Relaxed structures from a DFT study of cyclo[CH(SiCl2)CHCHCHCH] adsorbed on Sc/Si-terminated ScSi(010) (axes c < a < b)

They can include metastable forms and reference structures, such as a clean host or a free molecule. Learned potentials proposed many of the starting structures, and made any amorphous part.

A slab (C5Cl2H5Sc32Si33), relaxed in rev-vdW-DF2 with the first 32 atoms held:
77
Lattice="10.8048 0 0 -0.896 10.7675 0 0 0 25" pbc="T T F"
Sc 0.619 0.673 6
Sc 6.022 0.673 6
Sc 3.096 3.365 6
Sc 8.499 3.365 6
Sc 0.171 6.057 6
Sc 5.574 6.057 6
Sc 2.648 8.749 6
Sc 8.051 8.749 6
Si 3.321 0.673 6.562
Si 8.723 0.673 6.562
Si 0.395 3.365 6.562
Si 5.798 3.365 6.562
Si 2.873 6.057 6.562
Si 8.275 6.057 6.562
Si -0.053 8.749 6.562
Si 5.35 8.749 6.562
Si 4.559 2.019 8.182
Si 9.961 2.019 8.182
Si 1.634 4.711 8.182
Si 7.036 4.711 8.182
Si 4.111 7.403 8.182
Si 9.514 7.403 8.182
Si 1.186 10.095 8.182
Si 6.588 10.095 8.182
Sc 1.858 2.019 8.744
Sc 7.26 2.019 8.744
Sc 4.335 4.711 8.744
Sc 9.738 4.711 8.744
Sc 1.41 7.403 8.744
Sc 6.812 7.403 8.744
Sc 3.887 10.095 8.744
Sc 9.289 10.095 8.744
Sc 4.555 2.019 10.936
Sc 9.96 2.017 10.935
Sc 1.627 4.714 10.941
Sc 7.036 4.714 10.937
Sc 4.11 7.407 10.934
Sc 9.516 7.4 10.945
Sc 1.189 10.097 10.937
Sc 6.594 10.098 10.933
Si 1.858 2.024 11.49
Si 7.265 2.021 11.493
Si 4.327 4.716 11.503
Si 9.734 4.715 11.515
Si 1.41 7.399 11.514
Si 6.818 7.402 11.494
Si 3.889 10.094 11.493
Si 9.291 10.09 11.492
Si 6.025 0.669 13.143
Si 3.083 3.361 13.14
Si 8.496 3.362 13.147
Si 5.582 6.065 13.098
Si 2.647 8.758 13.148
Si 0.621 0.678 13.153
Si 0.166 6.057 13.165
Si 8.049 8.75 13.152
Sc 3.325 0.682 13.592
Sc 8.725 0.67 13.576
Sc 0.396 3.361 13.584
Sc 5.78 3.377 13.603
Sc 5.349 8.743 13.572
Sc -0.052 8.762 13.573
Sc 8.236 6.049 13.705
Sc 2.901 6.051 13.681
H 9.14 6.969 15.873
Si 5.136 4.483 16.019
Cl 3.452 6.074 16.19
H 6.564 7.554 16.248
C 8.378 6.291 16.277
C 7.047 6.605 16.478
H 9.62 4.505 16.875
C 8.65 5.001 16.878
C 6.407 5.491 17.196
Cl 4.301 3.149 17.485
C 7.505 4.541 17.468
H 7.379 3.6 18.001
H 5.74 5.761 18.028

A slab (C5Cl2H5Sc32Si33), relaxed in rev-vdW-DF2 with the first 32 atoms held:
77
Lattice="10.8048 0 0 -0.896 10.7675 0 0 0 25" pbc="T T F"
Sc 0.619 0.673 6
Sc 6.022 0.673 6
Sc 3.096 3.365 6
Sc 8.499 3.365 6
Sc 0.171 6.057 6
Sc 5.574 6.057 6
Sc 2.648 8.749 6
Sc 8.051 8.749 6
Si 3.321 0.673 6.562
Si 8.723 0.673 6.562
Si 0.395 3.365 6.562
Si 5.798 3.365 6.562
Si 2.873 6.057 6.562
Si 8.275 6.057 6.562
Si -0.053 8.749 6.562
Si 5.35 8.749 6.562
Si 4.559 2.019 8.182
Si 9.961 2.019 8.182
Si 1.634 4.711 8.182
Si 7.036 4.711 8.182
Si 4.111 7.403 8.182
Si 9.514 7.403 8.182
Si 1.186 10.095 8.182
Si 6.588 10.095 8.182
Sc 1.858 2.019 8.744
Sc 7.26 2.019 8.744
Sc 4.335 4.711 8.744
Sc 9.738 4.711 8.744
Sc 1.41 7.403 8.744
Sc 6.812 7.403 8.744
Sc 3.887 10.095 8.744
Sc 9.289 10.095 8.744
Sc 4.562 2.016 10.928
Sc 9.961 2.022 10.942
Sc 1.634 4.706 10.938
Sc 7.045 4.716 10.942
Sc 4.111 7.406 10.941
Sc 9.515 7.403 10.942
Sc 1.182 10.088 10.945
Sc 6.577 10.102 10.927
Si 1.857 2.011 11.505
Si 7.265 2.033 11.495
Si 4.343 4.708 11.495
Si 9.74 4.711 11.507
Si 1.407 7.4 11.504
Si 6.814 7.403 11.494
Si 3.875 10.093 11.496
Si 9.291 10.097 11.494
Si 6.015 0.68 13.149
Si 3.116 3.353 13.121
Si 0.177 6.046 13.11
Si 8.024 8.774 13.093
Si 0.615 0.656 13.155
Si 8.502 3.38 13.164
Si 5.596 6.062 13.158
Si 2.637 8.751 13.168
Sc 3.319 0.671 13.585
Sc 8.709 0.684 13.565
Sc 5.804 3.367 13.585
Sc 2.869 6.046 13.607
Sc 5.339 8.758 13.571
Sc 0.417 3.361 13.677
Sc 8.318 6.097 13.668
Sc -0.079 8.72 13.676
H 7.625 7.173 15.895
H 9.242 9.332 15.945
Si 1.582 5.521 15.964
C 8.709 7.134 16.056
C 9.577 8.303 16.1
Cl 0.686 3.422 16.23
C 9.447 6.023 16.395
H 9.073 5.009 16.528
C 0.03 7.908 16.489
C 0.029 6.438 16.737
H 0.874 8.563 16.708
Cl 2.871 5.513 17.697
H 0.227 6.224 17.807

A slab (C5Cl2H5Sc32Si33), relaxed in rev-vdW-DF2 with the first 32 atoms held:
77
Lattice="10.8048 0 0 -0.896 10.7675 0 0 0 25" pbc="T T F"
Sc 0.619 0.673 6
Sc 6.022 0.673 6
Sc 3.096 3.365 6
Sc 8.499 3.365 6
Sc 0.171 6.057 6
Sc 5.574 6.057 6
Sc 2.648 8.749 6
Sc 8.051 8.749 6
Si 3.321 0.673 6.562
Si 8.723 0.673 6.562
Si 0.395 3.365 6.562
Si 5.798 3.365 6.562
Si 2.873 6.057 6.562
Si 8.275 6.057 6.562
Si -0.053 8.749 6.562
Si 5.35 8.749 6.562
Si 4.559 2.019 8.182
Si 9.961 2.019 8.182
Si 1.634 4.711 8.182
Si 7.036 4.711 8.182
Si 4.111 7.403 8.182
Si 9.514 7.403 8.182
Si 1.186 10.095 8.182
Si 6.588 10.095 8.182
Sc 1.858 2.019 8.744
Sc 7.26 2.019 8.744
Sc 4.335 4.711 8.744
Sc 9.738 4.711 8.744
Sc 1.41 7.403 8.744
Sc 6.812 7.403 8.744
Sc 3.887 10.095 8.744
Sc 9.289 10.095 8.744
Sc 4.556 2.01 10.932
Sc 9.954 2.018 10.94
Sc 7.041 4.705 10.931
Sc 9.517 7.403 10.944
Sc 1.182 10.098 10.929
Sc 6.595 10.101 10.936
Sc 1.636 4.724 10.961
Sc 4.1 7.39 10.951
Si 1.855 2.034 11.495
Si 7.257 2.014 11.508
Si 4.328 4.697 11.49
Si 9.741 4.717 11.521
Si 1.402 7.397 11.526
Si 6.816 7.41 11.473
Si 3.89 10.082 11.478
Si 9.284 10.091 11.501
Si 5.605 6.037 13.012
Si 6.024 0.632 13.147
Si 3.095 3.376 13.131
Si 8.513 3.354 13.149
Si 2.625 8.794 13.092
Si 0.615 0.682 13.166
Si 0.162 6.058 13.173
Si 8.03 8.742 13.156
Sc 3.32 0.686 13.568
Sc 8.718 0.661 13.595
Sc 0.413 3.371 13.6
Sc 5.298 8.675 13.631
Sc -0.065 8.763 13.589
Sc 5.812 3.329 13.656
Sc 8.223 6.049 13.711
Sc 2.979 6.144 13.968
H 4.716 5.254 15.016
C 4.115 7.222 15.838
C 4.272 5.743 15.992
H 4.959 7.916 15.979
Cl 5.808 3.071 16.239
Cl 7.517 6.074 16.231
C 2.764 7.554 16.158
H 2.364 8.563 16.221
C 2.892 5.262 16.263
H 2.635 4.22 16.444
C 2.037 6.37 16.394
H 0.971 6.321 16.612
Si 5.634 5.13 17.28

A slab (C5Cl2H5Sc32Si33), relaxed in rev-vdW-DF2 with the first 32 atoms held:
77
Lattice="10.8048 0 0 -0.896 10.7675 0 0 0 25" pbc="T T F"
Sc 0.619 0.673 6
Sc 6.022 0.673 6
Sc 3.096 3.365 6
Sc 8.499 3.365 6
Sc 0.171 6.057 6
Sc 5.574 6.057 6
Sc 2.648 8.749 6
Sc 8.051 8.749 6
Si 3.321 0.673 6.562
Si 8.723 0.673 6.562
Si 0.395 3.365 6.562
Si 5.798 3.365 6.562
Si 2.873 6.057 6.562
Si 8.275 6.057 6.562
Si -0.053 8.749 6.562
Si 5.35 8.749 6.562
Si 4.559 2.019 8.182
Si 9.961 2.019 8.182
Si 1.634 4.711 8.182
Si 7.036 4.711 8.182
Si 4.111 7.403 8.182
Si 9.514 7.403 8.182
Si 1.186 10.095 8.182
Si 6.588 10.095 8.182
Sc 1.858 2.019 8.744
Sc 7.26 2.019 8.744
Sc 4.335 4.711 8.744
Sc 9.738 4.711 8.744
Sc 1.41 7.403 8.744
Sc 6.812 7.403 8.744
Sc 3.887 10.095 8.744
Sc 9.289 10.095 8.744
Sc 4.565 2.016 10.935
Sc 1.635 4.71 10.938
Sc 7.029 4.71 10.949
Sc 4.114 7.397 10.942
Sc 9.505 7.41 10.924
Sc 1.189 10.106 10.941
Sc 6.595 10.091 10.938
Sc 9.97 2.015 10.95
Si 1.856 2.02 11.508
Si 7.273 2.019 11.498
Si 4.332 4.715 11.506
Si 9.723 4.701 11.475
Si 1.416 7.421 11.471
Si 6.81 7.399 11.517
Si 3.889 10.085 11.491
Si 9.298 10.094 11.523
Si 0.145 6.093 12.99
Si 3.126 3.34 13.116
Si 2.656 8.729 13.142
Si 0.628 0.689 13.181
Si 6.032 0.666 13.156
Si 8.522 3.355 13.161
Si 5.543 6.052 13.18
Si 8.049 8.746 13.159
Sc 3.338 0.659 13.582
Sc 8.728 0.676 13.588
Sc 5.811 3.356 13.577
Sc 8.296 6.037 13.644
Sc 5.341 8.748 13.584
Sc 0.433 3.449 13.672
Sc 2.784 6.005 13.676
Sc -0.041 8.723 13.684
Cl 1.334 4.881 15.838
Si 9.948 6.093 15.824
Cl 0.243 8.115 16.186
H 7.208 3.64 16.714
H 6.384 6.196 16.944
C 7.806 4.47 17.091
C 7.371 5.823 17.214
H 9.762 3.498 17.496
C 9.134 4.386 17.491
C 8.428 6.589 17.703
C 9.586 5.725 17.821
H 8.424 7.659 17.896
H -0.326 5.955 18.404

A slab (C5Cl2H5Sc32Si33), relaxed in rev-vdW-DF2 with the first 32 atoms held:
77
Lattice="10.8048 0 0 -0.896 10.7675 0 0 0 25" pbc="T T F"
Sc 0.619 0.673 6
Sc 6.022 0.673 6
Sc 3.096 3.365 6
Sc 8.499 3.365 6
Sc 0.171 6.057 6
Sc 5.574 6.057 6
Sc 2.648 8.749 6
Sc 8.051 8.749 6
Si 3.321 0.673 6.562
Si 8.723 0.673 6.562
Si 0.395 3.365 6.562
Si 5.798 3.365 6.562
Si 2.873 6.057 6.562
Si 8.275 6.057 6.562
Si -0.053 8.749 6.562
Si 5.35 8.749 6.562
Si 4.559 2.019 8.182
Si 9.961 2.019 8.182
Si 1.634 4.711 8.182
Si 7.036 4.711 8.182
Si 4.111 7.403 8.182
Si 9.514 7.403 8.182
Si 1.186 10.095 8.182
Si 6.588 10.095 8.182
Sc 1.858 2.019 8.744
Sc 7.26 2.019 8.744
Sc 4.335 4.711 8.744
Sc 9.738 4.711 8.744
Sc 1.41 7.403 8.744
Sc 6.812 7.403 8.744
Sc 3.887 10.095 8.744
Sc 9.289 10.095 8.744
Sc 4.567 2.012 10.926
Sc 9.957 2.025 10.945
Sc 1.637 4.708 10.941
Sc 7.048 4.717 10.943
Sc 4.105 7.407 10.945
Sc 9.511 7.405 10.936
Sc 1.181 10.082 10.943
Sc 6.582 10.101 10.937
Si 1.849 1.998 11.479
Si 7.259 2.028 11.512
Si 4.355 4.721 11.479
Si 9.743 4.711 11.506
Si 1.41 7.397 11.506
Si 6.803 7.404 11.496
Si 3.878 10.095 11.512
Si 9.288 10.104 11.496
Si 3.126 3.338 12.993
Si 6.023 0.671 13.145
Si 0.155 6.072 13.13
Si 0.615 0.689 13.152
Si 8.508 3.373 13.167
Si 5.558 6.059 13.152
Si 2.642 8.739 13.167
Si 8.044 8.755 13.158
Sc 8.725 0.677 13.582
Sc 8.267 6.068 13.58
Sc 5.346 8.747 13.582
Sc -0.064 8.756 13.58
Sc 3.318 0.683 13.678
Sc 0.428 3.397 13.68
Sc 5.787 3.366 13.678
Sc 2.843 6.022 13.68
H 2.865 3.578 15.172
C 2.385 4.021 16.099
Cl 3.163 0.963 16.264
H 0.503 2.758 16.316
Cl 5.496 3.498 16.264
C 0.948 3.758 16.272
C 2.528 5.474 16.272
H 3.488 6 16.316
C 0.317 4.954 16.605
C 1.283 6.003 16.605
H 10.068 5.068 16.855
H 1.083 7.045 16.855
Si 3.525 2.971 17.36
